Relaxed surfaces of VCr2AlB4 (Pmmm)

Miller indices refer to the conventional cell with roughly a = 2.9 Å, b = 2.9 Å, c = 8.0 Å. A slab's termination, or an adsorbate's site, needn't be the most stable one. Unless it was free, the lattice is the bulk crystal's, which may come from another functional.

A (111) slab (6 Al, 24 B, 12 Cr and 6 V atoms), relaxed in PBEsol:
48
Lattice="4.1424 0 0 2.0736 8.318 0 0 0 25.6999" pbc="T T F"
B 1.073 1.531 7.34
Cr 3.041 2.143 7.583
B 2.092 6.953 7.626
Al 0.976 3.684 7.729
B 4.095 0.334 7.801
V 4.099 7.842 7.908
B 5.118 5.845 8.236
Cr 3.04 5.205 8.279
B 3.111 0.953 9.257
Cr 1.013 1.54 9.468
B 4.135 6.439 9.591
Al 3.085 3.12 9.882
V 2.062 7.297 9.854
B 4.137 8.127 10.047
Cr 5.164 4.718 10.246
B 3.092 5.295 10.377
B 1.03 0.443 11.296
Cr 3.097 1.035 11.446
B 2.066 5.93 11.627
Al 1.025 2.613 11.85
V 4.134 6.77 11.847
B 2.064 7.613 12.065
Cr 3.097 4.189 12.252
B 5.168 4.777 12.391
B 5.176 8.249 13.308
Cr 1.031 0.519 13.448
B 4.137 5.413 13.635
Al 3.103 2.094 13.85
V 2.067 6.256 13.853
B 4.135 7.096 14.073
Cr 1.031 3.673 14.254
B 3.098 4.265 14.404
B 3.11 7.73 15.323
Cr 5.18 8.308 15.453
B 2.064 4.899 15.653
Al 1.043 1.588 15.818
V 4.139 5.729 15.846
B 2.066 6.587 16.109
Cr 3.115 3.168 16.232
B 1.017 3.755 16.443
Cr 3.161 7.821 17.421
B 5.226 7.181 17.464
V 2.102 5.184 17.792
B 4.175 4.373 17.899
Al 3.152 1.024 17.971
Cr 1.087 2.565 18.117
B 4.109 6.073 18.074
B 3.054 3.177 18.359

A (001) slab (2 Al, 8 B, 4 Cr and 2 V atoms), relaxed in PBEsol with the first 6 atoms held:
16
Lattice="2.9308 0 0 0 2.9274 0 0 0 29.0533" pbc="T T F"
B 0 1.464 11.488
Cr 1.465 0 12.098
Al 0 1.464 13.717
Cr 1.465 0 15.336
B 0 1.464 15.946
B 1.465 1.464 16.873
Cr 1.465 0 7.368
B 0 1.464 7.797
B 1.465 1.464 8.804
V 0 0 9.7
B 1.465 1.464 10.555
V 0 0 17.742
B 1.465 1.464 18.616
B 0 1.464 19.531
Cr 1.465 0 20.181
Al 0 1.464 21.781

A (013) slab (6 Al, 24 B, 12 Cr and 6 V atoms), relaxed in PBEsol:
48
Lattice="2.9308 0 0 0 11.9175 0 0 0 25.148" pbc="T T F"
B 1.465 4.806 7.285
B 0 8.754 7.365
Al 0 0.522 7.538
Cr 1.465 2.679 7.568
B 0 4.149 7.664
V 0 6.398 7.707
B 1.465 8.055 7.756
Cr 1.465 10.183 7.859
B 1.465 6.957 9.233
B 0 10.929 9.251
Cr 1.465 4.859 9.412
Al 0 2.71 9.612
V 0 8.614 9.63
Cr 1.465 0.49 9.816
B 0 6.329 9.938
B 1.465 10.285 9.938
B 0 1.164 11.244
B 1.465 9.118 11.23
Cr 1.465 7.003 11.38
Al 0 4.827 11.582
V 0 10.79 11.582
Cr 1.465 2.648 11.801
B 1.465 0.535 11.933
B 0 8.491 11.916
B 0 3.321 13.232
B 1.465 11.277 13.215
Cr 1.465 9.164 13.347
V 0 1.022 13.566
Al 0 6.985 13.566
Cr 1.465 4.809 13.768
B 1.465 2.695 13.918
B 0 10.648 13.904
B 1.465 1.527 15.21
B 0 5.483 15.21
Cr 1.465 11.322 15.332
V 0 3.198 15.518
Al 0 9.102 15.536
Cr 1.465 6.954 15.736
B 0 0.883 15.897
B 1.465 4.855 15.915
Cr 1.465 1.629 17.289
B 1.465 3.758 17.392
V 0 5.415 17.441
B 0 7.663 17.484
Cr 1.465 9.133 17.58
Al 0 11.29 17.61
B 0 3.058 17.783
B 1.465 7.006 17.863

A (113) slab (7 Al, 28 B, 14 Cr and 7 V atoms), relaxed in PBEsol:
56
Lattice="4.1424 0 0 2.0785 10.1739 0 0 0 25.7031" pbc="T T F"
Cr 3.034 3.849 7.427
B 2.085 5.663 7.408
B 0.991 4.407 7.629
Al 3.105 1.234 7.914
V 4.108 6.387 8.034
B 2.035 7.149 8.228
B 3.154 8.428 8.211
Cr 5.123 8.877 8.65
Cr 1.047 2.658 8.914
B 4.134 4.453 9.061
B 3.112 3.06 9.306
Al 1.01 0.055 9.43
V 2.069 5.139 9.611
B 5.194 7.177 9.821
B 4.142 5.826 10.118
Cr 3.091 7.637 10.232
Cr 3.093 1.313 10.542
B 2.065 3.167 10.688
B 1.023 1.8 10.914
V 4.133 3.859 11.231
Al 5.168 8.921 11.207
B 3.106 5.911 11.51
B 2.069 4.544 11.763
Cr 5.174 6.387 11.874
Cr 1.025 0.05 12.181
B 4.135 1.896 12.309
B 3.096 0.527 12.554
V 2.064 2.584 12.852
Al 3.103 7.671 12.852
B 1.032 4.642 13.149
B 4.135 3.272 13.394
Cr 3.103 5.118 13.522
Cr 5.175 8.955 13.829
B 2.059 0.624 13.941
B 3.1 9.431 14.193
V 4.137 1.31 14.472
Al 5.181 6.421 14.496
B 3.105 3.368 14.789
B 2.062 2.001 15.015
Cr 1.034 3.855 15.161
Cr 3.115 7.705 15.471
B 2.064 9.516 15.585
B 5.155 8.165 15.882
V 2.059 0.03 16.092
Al 3.118 5.113 16.273
B 1.015 2.108 16.397
B 4.137 0.715 16.642
Cr 3.081 2.511 16.789
Cr 5.225 6.465 17.053
B 3.052 6.914 17.493
B 4.172 8.194 17.475
V 2.099 8.955 17.669
Al 1.023 3.934 17.789
B 3.137 0.762 18.074
Cr 1.094 1.319 18.276
B 4.121 9.679 18.295

A (001) slab (4 Al, 16 B, 8 Cr and 4 V atoms), relaxed in PBEsol:
32
Lattice="2.9308 0 0 0 5.8548 0 0 0 30.6721" pbc="T T F"
Al 0 4.391 7.344
Cr 1.465 2.942 8.92
Cr 1.465 5.84 8.92
B 0 1.464 9.44
B 0 4.391 9.528
B 1.465 1.464 10.416
B 1.465 4.391 10.438
V 0 0.004 11.312
V 0 2.923 11.312
B 1.465 1.464 12.172
B 1.465 4.391 12.182
B 0 1.464 13.104
B 0 4.391 13.106
Cr 1.465 0.001 13.715
Cr 1.465 2.927 13.715
Al 0 1.464 15.337
Al 0 4.391 15.335
Cr 1.465 2.928 16.957
Cr 1.465 5.854 16.957
B 0 1.464 17.566
B 0 4.391 17.568
B 1.465 1.464 18.491
B 1.465 4.391 18.5
V 0 2.932 19.36
V 0 5.851 19.36
B 1.465 1.464 20.234
B 1.465 4.391 20.256
B 0 1.464 21.145
B 0 4.391 21.232
Cr 1.465 0.015 21.752
Cr 1.465 2.912 21.752
Al 0 1.464 23.328

A (114) slab (8 Al, 32 B, 16 Cr and 8 V atoms), relaxed in PBEsol with the first 25 atoms held:
64
Lattice="4.1424 0 0 0.0098 11.5559 0 0 0 26.678" pbc="T T F"
V 4.138 2.646 11.173
Cr 1.037 10.295 11.612
B 3.103 4.643 11.741
B 2.066 3.254 11.798
Al 1.034 7.682 11.895
B 4.135 0.553 11.992
B 3.108 10.721 12.049
Cr 1.032 5.068 12.178
V 2.064 1.161 12.617
Cr 3.106 8.81 13.056
B 4.135 1.769 13.242
B 1.03 3.158 13.185
Al 3.103 6.197 13.339
B 2.071 10.624 13.436
B 1.034 9.236 13.493
Cr 3.101 3.583 13.622
V 4.142 11.232 14.061
Cr 1.032 7.325 14.5
B 3.098 1.673 14.629
B 2.061 0.284 14.686
Al 1.03 4.712 14.783
B 3.103 7.751 14.937
B 4.14 9.14 14.88
Cr 1.027 2.099 15.066
V 2.069 9.747 15.505
Cr 3.027 3.222 7.432
B 0.979 3.685 7.681
B 2.079 4.971 7.661
V 4.099 5.597 8.381
B 2.032 6.327 8.692
Cr 1.044 1.77 8.779
B 3.151 7.598 8.846
Al 1.037 10.605 8.986
B 3.105 2.096 9.133
B 4.131 3.53 9.121
Cr 0.979 7.98 9.345
V 2.064 4.146 9.764
Cr 3.102 0.266 10.182
B 1.048 6.136 10.266
Al 3.09 9.206 10.315
B 4.14 4.751 10.359
B 2.067 2.045 10.546
B 1.027 0.645 10.595
Cr 3.091 6.533 10.736
Cr 3.111 5.863 15.945
B 1.028 0.192 16.082
B 4.15 10.35 16.12
Al 3.113 3.204 16.347
B 2.058 7.641 16.319
B 1.009 6.257 16.411
Cr 3.098 0.577 16.49
V 4.133 8.253 16.919
Cr 1.079 4.412 17.339
B 3.103 10.23 17.486
B 2.059 8.853 17.566
Al 1.025 1.826 17.726
B 3.048 4.787 17.839
B 0.022 6.066 17.992
Cr 1.029 10.672 17.951
V 2.092 6.792 18.296
Al 3.091 0.227 19.042
B 4.114 7.424 19.014
B 1.06 8.712 18.986
Cr 3.154 9.21 19.276

A (014) slab (14 Al, 56 B, 28 Cr and 14 V atoms), relaxed in PBEsol:
112
Lattice="2.9308 0 0 0 28.4264 0 0 0 26.1748" pbc="T T F"
Al 0 27.213 7.324
B 0 9.436 7.518
B 0 23.652 7.567
Cr 1.465 10.877 7.857
Cr 1.465 25.142 7.855
B 1.465 5.529 7.989
B 1.465 8.799 7.992
B 1.465 19.753 8.029
B 1.465 23.015 8.051
V 0 7.156 8.188
V 0 21.383 8.23
B 0 4.932 8.456
B 0 19.153 8.492
Cr 1.465 3.466 8.571
Cr 1.465 17.692 8.602
Al 0 1.354 8.815
Al 0 15.569 8.847
B 0 11.909 9.021
B 0 26.029 9.171
Cr 1.465 27.602 9.449
Cr 1.465 13.418 9.455
B 1.465 7.931 9.614
B 1.465 22.144 9.668
V 0 9.64 9.78
B 1.465 11.344 9.84
V 0 23.831 9.834
B 1.465 25.516 9.913
Cr 1.465 5.887 10.087
Cr 1.465 20.094 10.129
B 0 7.414 10.398
B 0 21.618 10.451
Al 0 3.793 10.583
Al 0 18.003 10.621
B 0 14.309 10.745
B 0 0.075 10.764
Cr 1.465 1.612 11.076
Cr 1.465 15.849 11.118
B 1.465 10.366 11.288
V 0 12.07 11.409
B 1.465 24.554 11.352
B 1.465 13.77 11.516
V 0 26.264 11.457
B 1.465 27.966 11.54
Cr 1.465 8.288 11.73
Cr 1.465 22.484 11.787
B 0 9.839 12.052
B 0 24.035 12.111
Al 0 6.163 12.23
Al 0 20.364 12.282
B 0 2.477 12.405
B 0 16.694 12.45
Cr 1.465 4.029 12.745
Cr 1.465 18.239 12.798
B 1.465 12.777 12.956
B 1.465 26.988 12.992
V 0 0.257 13.087
V 0 14.471 13.087
B 1.465 1.953 13.182
B 1.465 16.164 13.219
Cr 1.465 10.702 13.377
Cr 1.465 24.912 13.43
B 0 12.247 13.725
B 0 26.464 13.77
Al 0 8.577 13.893
Al 0 22.778 13.945
B 0 4.906 14.063
B 0 19.102 14.123
Cr 1.465 6.457 14.388
Cr 1.465 20.653 14.445
B 1.465 0.975 14.635
V 0 2.677 14.717
B 1.465 15.171 14.658
B 1.465 4.387 14.823
V 0 16.871 14.765
B 1.465 18.575 14.887
Cr 1.465 13.092 15.057
Cr 1.465 27.329 15.099
B 0 0.44 15.411
B 0 14.632 15.43
Al 0 10.938 15.553
Al 0 25.148 15.592
B 0 7.323 15.724
B 0 21.527 15.777
Cr 1.465 8.847 16.046
Cr 1.465 23.054 16.087
B 1.465 3.425 16.262
V 0 5.11 16.341
B 1.465 17.597 16.334
V 0 19.301 16.395
B 1.465 6.797 16.507
B 1.465 21.01 16.561
Cr 1.465 1.339 16.726
Cr 1.465 15.523 16.72
B 0 2.912 17.003
B 0 17.032 17.154
Al 0 13.372 17.327
Al 0 27.587 17.36
Cr 1.465 11.249 17.573
Cr 1.465 25.475 17.604
B 0 9.788 17.683
B 0 24.009 17.719
V 0 7.558 17.944
V 0 21.785 17.987
B 1.465 5.926 18.124
B 1.465 9.188 18.146
B 1.465 20.142 18.183
B 1.465 23.412 18.186
Cr 1.465 3.799 18.32
Cr 1.465 18.064 18.318
B 0 5.289 18.608
B 0 19.505 18.656
Al 0 1.728 18.85

A (115) slab (9 Al, 36 B, 18 Cr and 9 V atoms), relaxed in PBEsol with the first 28 atoms held:
72
Lattice="4.1424 0 0 2.0834 13.1205 0 0 0 27.2713" pbc="T T F"
B 5.182 11.241 11.583
B 2.076 12.627 11.679
B 2.066 2.212 11.784
B 3.103 3.599 11.879
V 2.064 0.042 12.367
Cr 1.032 3.974 12.361
Al 5.177 6.602 12.367
Cr 5.179 9.231 12.373
B 3.108 9.606 12.855
B 4.145 10.992 12.95
B 4.135 0.577 13.055
B 1.03 1.964 13.151
Cr 3.101 2.339 13.633
Al 3.103 4.967 13.639
Cr 3.106 7.596 13.645
V 2.074 11.528 13.639
B 5.177 7.971 14.126
B 2.071 9.357 14.222
B 4.145 12.063 14.327
B 3.098 0.329 14.423
Cr 1.027 0.704 14.904
Al 1.03 3.333 14.91
Cr 1.032 5.961 14.916
V 4.142 9.893 14.91
B 3.103 6.336 15.398
B 4.14 7.723 15.494
B 2.071 10.428 15.599
B 3.108 11.815 15.694
Al 3.113 0.064 7.332
Cr 3.058 2.634 7.413
B 1.007 3.099 7.748
B 2.098 4.377 7.868
Cr 1.046 1.032 8.556
V 4.118 4.921 8.649
Al 3.109 11.538 8.593
B 2.045 5.614 9.033
B 3.113 1.409 9.076
B 4.153 2.791 9.15
B 3.159 6.869 9.318
Al 5.185 9.77 9.753
Cr 5.177 12.487 9.834
V 2.078 3.315 9.856
Cr 5.128 7.182 9.861
B 3.108 12.905 10.326
B 2.066 1.147 10.417
B 4.15 3.86 10.52
B 1.058 5.245 10.581
Al 3.093 8.268 10.987
V 4.136 1.678 11.113
Cr 3.097 5.587 11.085
Cr 3.115 10.903 11.103
Cr 3.115 4.343 16.186
V 2.071 8.253 16.162
Cr 5.175 12.15 16.16
Al 3.118 1.645 16.305
B 1.015 4.687 16.696
B 2.069 6.072 16.756
B 4.144 8.799 16.872
B 5.192 10.214 17.032
Cr 1.087 2.749 17.408
V 4.149 6.609 17.412
Cr 3.117 10.544 17.391
Al 1.026 0.111 17.477
B 3.055 3.075 17.949
B 2.082 7.152 18.113
B 4.177 4.318 18.24
B 3.092 8.619 18.284
V 2.11 5.011 18.626
Cr 5.162 8.804 18.645
B 4.128 5.552 19.41
B 1.084 6.825 19.522
Cr 3.178 7.281 19.822

A (014) slab (7 Al, 28 B, 14 Cr and 7 V atoms), relaxed in PBEsol with the first 21 atoms held:
56
Lattice="2.9308 0 0 0 14.2132 0 0 0 25.9976" pbc="T T F"
Cr 1.465 1.623 11.103
B 1.465 10.359 11.317
V 0 12.059 11.428
B 1.465 13.759 11.539
Cr 1.465 8.281 11.754
B 0 9.833 12.081
Al 0 6.158 12.258
B 0 2.483 12.435
Cr 1.465 4.035 12.762
B 1.465 12.77 12.976
V 0 0.257 13.087
B 1.465 1.957 13.199
Cr 1.465 10.693 13.413
B 0 12.245 13.74
Al 0 8.57 13.917
B 0 4.895 14.094
Cr 1.465 6.446 14.421
B 1.465 0.969 14.635
V 0 2.669 14.747
B 1.465 4.369 14.858
Cr 1.465 13.105 15.072
Al 0 13.032 7.312
B 0 9.458 7.538
Cr 1.465 10.95 7.827
B 1.465 5.552 8.002
B 1.465 8.82 8.022
V 0 7.184 8.2
B 0 4.954 8.465
Cr 1.465 3.492 8.586
Al 0 1.38 8.83
B 0 11.836 9.146
Cr 1.465 13.41 9.441
B 1.465 7.944 9.638
V 0 9.634 9.804
B 1.465 11.321 9.883
Cr 1.465 5.894 10.102
B 0 7.416 10.422
Al 0 3.8 10.602
B 0 0.088 10.765
B 0 0.434 15.421
Al 0 10.948 15.576
B 0 7.325 15.752
Cr 1.465 8.852 16.064
B 1.465 3.398 16.31
V 0 5.099 16.368
B 1.465 6.808 16.536
Cr 1.465 1.328 16.703
B 0 2.836 17.13
Al 0 13.398 17.333
Cr 1.465 11.274 17.59
B 0 9.806 17.694
V 0 7.583 17.962
B 1.465 5.941 18.159
B 1.465 9.208 18.163
Cr 1.465 3.864 18.294
B 0 5.305 18.633

A (116) slab (10 Al, 40 B, 20 Cr and 10 V atoms), relaxed in PBEsol with the first 35 atoms held:
80
Lattice="4.1424 0 0 0.0146 14.81 0 0 0 27.8481" pbc="T T F"
Al 3.108 7.442 11.555
B 2.066 1.381 11.723
Cr 3.11 10.061 11.787
B 3.103 2.754 11.938
V 2.079 13.978 12.118
B 1.039 10.393 12.299
Cr 1.032 3.086 12.45
B 2.076 11.766 12.513
Al 1.034 5.704 12.682
B 4.15 14.453 12.85
Cr 1.037 8.323 12.913
B 1.03 1.016 13.064
V 4.147 12.24 13.245
B 3.108 8.655 13.425
Cr 3.101 1.348 13.577
B 4.145 10.028 13.64
Al 3.103 3.966 13.808
Cr 3.106 6.585 14.04
B 2.076 12.715 13.977
B 3.113 14.088 14.191
V 2.074 10.502 14.372
B 1.034 6.917 14.552
Cr 1.042 14.42 14.703
B 2.071 8.29 14.766
Al 1.03 2.228 14.935
B 4.145 10.977 15.103
Cr 1.032 4.847 15.167
B 1.039 12.35 15.318
V 4.142 8.764 15.498
B 3.103 5.179 15.679
Cr 3.11 12.682 15.83
B 4.14 6.552 15.893
Al 3.098 0.49 16.062
B 2.071 9.239 16.23
Cr 3.101 3.109 16.293
Cr 3.026 2.215 7.449
B 0.977 2.635 7.784
B 2.075 3.895 8.016
Cr 1.041 0.579 8.492
V 4.097 4.364 8.844
B 3.11 0.75 8.871
B 4.124 2.184 9.163
B 2.032 5.022 9.288
Cr 3.104 13.591 9.611
B 3.154 6.233 9.703
V 2.055 2.663 9.911
B 1.033 13.808 9.944
B 2.057 0.425 10.259
Cr 0.981 6.508 10.261
Al 1.039 9.122 10.405
B 4.138 3.137 10.61
Cr 1.042 11.804 10.711
B 1.05 4.51 10.79
V 4.132 0.911 11.01
B 3.108 12.086 11.111
Cr 3.092 4.806 11.334
B 4.149 13.496 11.37
B 3.108 10.603 16.424
V 2.067 7.025 16.606
B 0.998 3.421 16.826
B 2.053 4.793 17.007
Cr 1.038 10.964 16.985
B 4.138 7.495 17.347
Al 1.036 13.67 17.272
Cr 1.073 1.423 17.365
B 1.035 8.853 17.551
V 4.125 5.281 17.716
B 3.042 1.678 17.929
Cr 3.106 9.222 18.091
B 0.01 2.908 18.333
Al 3.109 11.843 18.26
B 2.048 5.739 18.464
B 3.09 7.109 18.658
V 2.082 3.569 18.774
Cr 1.016 7.442 19.206
Al 1.034 10.027 19.418
B 4.102 4.04 19.6
B 1.05 5.305 19.834
Cr 3.142 5.737 20.207
Al 3.09 8.281 20.522

A (016) slab (9 Al, 36 B, 18 Cr and 9 V atoms), relaxed in PBEsol with the first 32 atoms held:
72
Lattice="2.9308 0 0 0 19.3238 0 0 0 27.179" pbc="T T F"
Al 0 12.955 11.356
Cr 1.465 17.622 11.715
B 1.465 6.318 11.784
B 0 19.207 11.771
V 0 4.624 11.966
B 1.465 2.93 12.149
B 0 9.365 12.162
Cr 1.465 10.95 12.217
Al 0 15.616 12.576
Cr 1.465 0.959 12.936
B 0 2.544 12.991
B 1.465 8.979 13.004
V 0 7.285 13.187
B 1.465 5.591 13.369
B 0 12.026 13.382
Cr 1.465 13.611 13.438
Al 0 18.277 13.797
Cr 1.465 3.62 14.156
B 0 5.205 14.212
B 1.465 11.64 14.225
V 0 9.946 14.407
B 1.465 8.252 14.589
B 0 14.687 14.603
Cr 1.465 16.272 14.658
Al 0 1.614 15.017
Cr 1.465 6.281 15.377
B 0 7.865 15.432
B 1.465 14.301 15.445
V 0 12.607 15.627
B 1.465 10.913 15.81
B 0 17.348 15.823
Cr 1.465 18.933 15.878
B 0 18.013 7.373
Cr 1.465 0.173 7.461
B 1.465 17.47 7.951
B 0 1.387 8.422
V 0 15.883 8.425
B 1.465 14.248 8.509
Cr 1.465 2.901 8.645
B 0 13.741 9.075
B 1.465 0.968 9.34
Cr 1.465 12.313 9.424
B 0 4.069 9.63
V 0 18.599 9.569
B 1.465 16.892 9.696
Cr 1.465 5.578 9.86
Al 0 10.27 10.049
Cr 1.465 14.958 10.516
B 1.465 3.652 10.551
B 0 16.52 10.556
V 0 1.957 10.757
B 1.465 0.261 10.929
B 0 6.73 10.864
Cr 1.465 8.278 11.032
Al 0 4.239 16.351
Cr 1.465 8.933 16.625
B 0 10.534 16.634
B 1.465 16.976 16.684
V 0 15.274 16.814
Cr 1.465 2.216 16.965
B 1.465 13.597 17.024
B 0 0.794 17.329
Al 0 6.938 17.444
Cr 1.465 11.599 17.826
B 0 13.211 17.841
B 1.465 0.284 17.891
V 0 17.963 17.971
B 1.465 16.379 18.426
Al 0 9.619 18.667
Cr 1.465 14.308 18.985
B 0 15.833 19.01
Al 0 12.357 19.872

A (102) slab (5 Al, 20 B, 10 Cr and 5 V atoms), relaxed in PBEsol:
40
Lattice="2.9274 0 0 0 9.9629 0 0 0 26.1564" pbc="T T F"
B 1.464 5.112 7.377
B 1.464 8.092 7.718
Cr 0 3.799 8.112
Al 1.464 1.495 8.253
V 0 6.53 8.374
Cr 0 9.238 8.541
B 1.464 4.978 9.061
B 1.464 7.96 9.412
B 1.464 3.328 9.635
B 1.464 6.368 10.068
Cr 0 1.998 10.468
V 0 4.796 10.728
Al 1.464 9.792 10.661
Cr 0 7.609 10.948
B 1.464 3.23 11.377
B 1.464 6.245 11.791
B 1.464 1.618 12.008
B 1.464 4.632 12.423
Cr 0 0.254 12.824
V 0 3.065 13.078
Al 1.464 8.047 13.078
Cr 0 5.877 13.332
B 1.464 1.498 13.734
B 1.464 4.513 14.149
B 1.464 9.848 14.365
B 1.464 2.901 14.78
Cr 0 8.484 15.209
V 0 1.334 15.429
Al 1.464 6.302 15.495
Cr 0 4.133 15.688
B 1.464 9.725 16.089
B 1.464 2.803 16.522
B 1.464 8.134 16.745
B 1.464 1.153 17.095
Cr 0 6.856 17.615
V 0 9.564 17.782
Al 1.464 4.636 17.904
Cr 0 2.331 18.044
B 1.464 8.002 18.438
B 1.464 1.019 18.78
